Relaxed surfaces of AgI (Fm-3m)

Miller indices refer to the conventional cell with roughly a = 6.1 Å. A slab's termination, or an adsorbate's site, needn't be the most stable one. Unless it was free, the lattice is the bulk crystal's, which may come from another functional.

A (331) slab (11 Ag and 11 I atoms), relaxed in r2SCAN+rVV10 with the first 8 atoms held:
22
Lattice="4.2916 0 0 2.1458 9.3534 0 0 0 29.0201" pbc="T T F"
I 2.146 7.384 12.073
Ag 2.146 4.431 12.77
I 2.146 1.477 13.466
Ag 4.292 7.877 14.162
I 4.292 4.923 14.858
Ag 4.292 1.969 15.554
I 2.146 8.369 16.251
Ag 2.146 5.415 16.947
I 2.878 6.194 7.611
I 2.702 0.851 8.68
Ag 2.234 3.708 8.811
Ag 2.818 8.475 9.513
Ag 4.998 6.52 9.62
I 4.434 3.865 10.75
Ag 4.222 0.997 11.548
I 2.146 2.498 17.598
I 4.295 6.055 18.867
Ag 4.299 3.409 20.073
Ag 2.152 1.459 20.258
Ag 2.15 6.539 20.818
I 2.151 9.281 21.275
I 2.154 3.94 21.982
